Relaxed structures from a DFT study of a free-standing (0001) film of 5 cation layers cut from wurtzite (P63mc) ZnO; bare, faces named by its polarization as cut

They can include metastable forms, forms that only their symmetry keeps from distorting, and reference structures, such as a clean host or a free molecule. Many lattices were held, and may come from another functional. Learned potentials proposed many of the starting structures, and made any amorphous part.

A film (5 O and 5 Zn atoms), relaxed in r2SCAN+rVV10:
10
Lattice="3.2307 0 0 1.6153 2.7978 0 0 0 23.7" pbc="T T F"
O 3.227 1.866 7.001
Zn 1.613 0.933 7.054
O 1.611 0.93 9.434
Zn 3.227 1.863 9.425
Zn 1.612 0.925 11.848
O 3.226 1.858 11.848
O 1.614 0.917 14.263
Zn 3.229 1.85 14.272
Zn 1.618 0.904 16.646
O 3.234 1.837 16.699
